Relaxed structures: Fm-3m Al(100) on Pm-3m NbRh3(100)

2 cells of Al(100) on 1 of NbRh3(100), with [010] along [010]; the film is strained by −3.0% and −3.0% in the plane and +3.4% along its normal. The learned potential PET-MAD placed the film on the substrate, for up to three pairs of terminations. DFT then relaxed up to 6 Å on each side of the interface, with the rest of the substrate held and the rest of the film rigid, and the same atoms of each slab alone.

The interface (Al12Nb3Rh9), relaxed in r2SCAN+rVV10:
24
Lattice="3.8597 0 0 0 3.8597 0 0 0 34.56" pbc="T T F"
Rh 1.93 1.93 6.501
Nb 0.002 3.859 6.548
Rh 1.928 0 8.36
Rh 3.859 1.928 8.36
Nb 3.859 0.001 10.348
Rh 1.93 1.93 10.31
Rh 1.929 0 12.224
Rh 0 1.93 12.224
Nb 3.859 0 14.172
Rh 1.929 1.93 14.17
Rh 1.929 0 16.1
Rh 3.859 1.93 16.1
Al 3.859 0.001 17.741
Al 1.929 1.93 17.715
Al 1.928 0.001 19.855
Al 3.858 1.931 19.855
Al 3.857 0.001 21.988
Al 1.927 1.931 21.987
Al 1.927 0.001 24.014
Al 3.857 1.931 24.014
Al 1.924 1.928 26.087
Al 3.854 3.858 26.087
Al 3.855 1.926 28.17
Al 1.926 3.856 28.17

The strained slab of Fm-3m Al(100) alone (Al12), relaxed in r2SCAN+rVV10:
12
Lattice="3.8597 0 0 0 3.8597 0 0 0 24" pbc="T T F"
Al 3.855 0.003 6.712
Al 1.925 1.933 6.712
Al 1.925 0.003 8.823
Al 3.855 1.933 8.824
Al 3.855 0.003 10.93
Al 1.925 1.933 10.93
Al 1.925 0.003 13.019
Al 3.855 1.933 13.019
Al 3.852 0 15.092
Al 1.922 1.93 15.092
Al 3.854 1.928 17.176
Al 1.924 3.858 17.176

The interface (Al12Nb3Rh9), relaxed in r2SCAN+rVV10:
24
Lattice="3.8597 0 0 0 3.8597 0 0 0 35.84" pbc="T T F"
Rh 0.002 1.93 7.053
Rh 1.933 3.857 7.054
Nb 0 3.859 8.81
Rh 1.93 1.929 8.851
Rh 0.001 1.929 10.786
Rh 1.929 3.859 10.787
Nb 0 3.859 12.64
Rh 1.93 1.929 12.707
Rh 1.93 0 14.662
Rh 0 1.93 14.662
Nb 0 0 16.396
Rh 1.93 1.93 16.678
Al 1.93 0.001 18.468
Al 0 1.93 18.468
Al 0 0.002 20.534
Al 1.929 1.931 20.646
Al 1.929 0.003 22.71
Al 3.859 1.932 22.71
Al 3.859 0.003 24.765
Al 1.929 1.933 24.765
Al 1.927 0 26.838
Al 3.856 1.93 26.838
Al 1.928 1.927 28.922
Al 3.858 3.857 28.922
